Relaxed structures from a DFT study of the reaction MoCl3* → MoCl2* + Cl* (further dissociation; following MoCl5 → MoCl4* + Cl* and then MoCl4* → MoCl3* + Cl*; the grafted Mo is bonded to three Mo of the surface) on bare Mo(110)

They can include metastable forms and reference structures, such as a clean host or a free molecule. Learned potentials proposed many of the starting structures, and made any amorphous part.

A slab (Cl5Mo65), relaxed in r2SCAN+rVV10 with the first 32 atoms held:
70
Lattice="10.8912 0 0 -3.6304 10.2683 0 0 0 22.5" pbc="T T F"
Mo 0.908 1.284 6
Mo 3.63 1.284 6
Mo 6.353 1.284 6
Mo 9.076 1.284 6
Mo 0 3.851 6
Mo 2.723 3.851 6
Mo 5.446 3.851 6
Mo 8.168 3.851 6
Mo -0.908 6.418 6
Mo 1.815 6.418 6
Mo 4.538 6.418 6
Mo 7.261 6.418 6
Mo -1.815 8.985 6
Mo 0.908 8.985 6
Mo 3.63 8.985 6
Mo 6.353 8.985 6
Mo 0 0 8.223
Mo 2.723 0 8.223
Mo 5.446 0 8.223
Mo 8.168 0 8.223
Mo -0.908 2.567 8.223
Mo 1.815 2.567 8.223
Mo 4.538 2.567 8.223
Mo 7.261 2.567 8.223
Mo -1.815 5.134 8.223
Mo 0.908 5.134 8.223
Mo 3.63 5.134 8.223
Mo 6.353 5.134 8.223
Mo -2.723 7.701 8.223
Mo 0 7.701 8.223
Mo 2.723 7.701 8.223
Mo 5.446 7.701 8.223
Mo 3.615 1.267 10.449
Mo 8.171 3.847 10.423
Mo 5.458 3.896 10.42
Mo -0.912 6.414 10.448
Mo 4.555 6.421 10.447
Mo 0.901 8.972 10.415
Mo 3.651 8.982 10.448
Mo 6.348 9.006 10.441
Mo 0.909 1.268 10.462
Mo 6.354 1.305 10.451
Mo 9.059 1.288 10.465
Mo 0 3.836 10.461
Mo 2.705 3.843 10.469
Mo 1.828 6.407 10.46
Mo 7.268 6.429 10.482
Mo -1.824 8.973 10.46
Mo 10.862 0.024 12.585
Mo 4.546 2.615 12.564
Mo 7.227 2.572 12.649
Mo 9.967 2.589 12.557
Mo -1.791 5.115 12.626
Mo 0.891 5.137 12.576
Mo 6.41 5.056 12.576
Mo 0.026 7.663 12.617
Mo 2.674 7.691 12.556
Mo 5.404 7.719 12.635
Mo 8.123 7.756 12.563
Mo 1.83 10.187 12.617
Mo 1.781 2.551 12.741
Mo 3.642 5.167 12.735
Mo 4.592 10.196 12.652
Mo -0.834 10.264 12.652
Mo 4.367 1.189 14.456
Cl -1.505 6.827 14.53
Cl 2.016 4.414 14.617
Cl 5.268 6.053 14.561
Cl 6.896 0.948 14.716
Cl 1.978 0.94 14.887

A slab (Cl5Mo65), relaxed in r2SCAN+rVV10 with the first 32 atoms held:
70
Lattice="10.8912 0 0 -3.6304 10.2683 0 0 0 22.5" pbc="T T F"
Mo 0.908 1.284 6
Mo 3.63 1.284 6
Mo 6.353 1.284 6
Mo 9.076 1.284 6
Mo 0 3.851 6
Mo 2.723 3.851 6
Mo 5.446 3.851 6
Mo 8.168 3.851 6
Mo -0.908 6.418 6
Mo 1.815 6.418 6
Mo 4.538 6.418 6
Mo 7.261 6.418 6
Mo -1.815 8.985 6
Mo 0.908 8.985 6
Mo 3.63 8.985 6
Mo 6.353 8.985 6
Mo 0 0 8.223
Mo 2.723 0 8.223
Mo 5.446 0 8.223
Mo 8.168 0 8.223
Mo -0.908 2.567 8.223
Mo 1.815 2.567 8.223
Mo 4.538 2.567 8.223
Mo 7.261 2.567 8.223
Mo -1.815 5.134 8.223
Mo 0.908 5.134 8.223
Mo 3.63 5.134 8.223
Mo 6.353 5.134 8.223
Mo -2.723 7.701 8.223
Mo 0 7.701 8.223
Mo 2.723 7.701 8.223
Mo 5.446 7.701 8.223
Mo 6.352 1.277 10.44
Mo 5.457 3.88 10.436
Mo 4.555 6.426 10.425
Mo -1.834 8.973 10.441
Mo 0.9 8.979 10.429
Mo 6.344 8.984 10.433
Mo 0.911 1.266 10.451
Mo 3.626 1.274 10.465
Mo 9.076 1.273 10.452
Mo 0.005 3.847 10.467
Mo 8.166 3.84 10.468
Mo 2.731 3.858 10.461
Mo -0.901 6.42 10.456
Mo 1.832 6.416 10.453
Mo 7.287 6.401 10.502
Mo 3.627 8.986 10.451
Mo 2.73 7.684 12.544
Mo 0.017 0.031 12.633
Mo 8.224 0.012 12.578
Mo 4.575 2.527 12.607
Mo -0.878 2.579 12.554
Mo 7.306 2.561 12.598
Mo 0.867 5.133 12.593
Mo 6.228 5.167 12.616
Mo 0.038 7.644 12.591
Mo 5.457 7.7 12.582
Mo 8.091 7.763 12.577
Mo -0.842 10.233 12.612
Mo -1.75 5.099 12.731
Mo 3.663 5.104 12.657
Mo 1.864 10.23 12.701
Mo 1.825 2.6 12.756
Mo 3.99 1.078 14.481
Cl 7.498 4.194 14.533
Cl -1.465 6.961 14.531
Cl 2.106 4.445 14.605
Cl 1.513 0.874 14.714
Cl 6.045 0.059 15.212

A slab (Cl5Mo65), relaxed in r2SCAN+rVV10 with the first 32 atoms held:
70
Lattice="10.8912 0 0 -3.6304 10.2683 0 0 0 22.5" pbc="T T F"
Mo 0.908 1.284 6
Mo 3.63 1.284 6
Mo 6.353 1.284 6
Mo 9.076 1.284 6
Mo 0 3.851 6
Mo 2.723 3.851 6
Mo 5.446 3.851 6
Mo 8.168 3.851 6
Mo -0.908 6.418 6
Mo 1.815 6.418 6
Mo 4.538 6.418 6
Mo 7.261 6.418 6
Mo -1.815 8.985 6
Mo 0.908 8.985 6
Mo 3.63 8.985 6
Mo 6.353 8.985 6
Mo 0 0 8.223
Mo 2.723 0 8.223
Mo 5.446 0 8.223
Mo 8.168 0 8.223
Mo -0.908 2.567 8.223
Mo 1.815 2.567 8.223
Mo 4.538 2.567 8.223
Mo 7.261 2.567 8.223
Mo -1.815 5.134 8.223
Mo 0.908 5.134 8.223
Mo 3.63 5.134 8.223
Mo 6.353 5.134 8.223
Mo -2.723 7.701 8.223
Mo 0 7.701 8.223
Mo 2.723 7.701 8.223
Mo 5.446 7.701 8.223
Mo 0.912 1.26 10.443
Mo 6.363 1.319 10.443
Mo 8.174 3.845 10.417
Mo 5.449 3.884 10.436
Mo 0.882 8.957 10.382
Mo 6.347 9.011 10.442
Mo 3.627 1.262 10.451
Mo 9.064 1.288 10.476
Mo -0.001 3.841 10.469
Mo 2.709 3.839 10.456
Mo -0.919 6.404 10.459
Mo 1.831 6.404 10.466
Mo 4.556 6.425 10.45
Mo 7.265 6.431 10.478
Mo -1.821 8.983 10.473
Mo 3.643 8.982 10.454
Mo -0.908 2.582 12.547
Mo 1.805 10.139 12.526
Mo 0.007 0.013 12.582
Mo 1.845 2.576 12.633
Mo 4.57 2.596 12.608
Mo -1.805 5.122 12.607
Mo 0.896 5.141 12.615
Mo 6.416 5.07 12.576
Mo 0.044 7.664 12.582
Mo 2.681 7.686 12.593
Mo 5.4 7.751 12.633
Mo 8.132 7.767 12.592
Mo 2.699 0.096 12.709
Mo 7.216 2.584 12.669
Mo 3.618 5.151 12.712
Mo 4.597 10.226 12.685
Mo 5.213 1.104 14.473
Cl 5.221 6.059 14.53
Cl -1.455 6.828 14.51
Cl 2.048 4.222 14.596
Cl 7.607 1.367 14.895
Cl 3.056 0.371 15.238
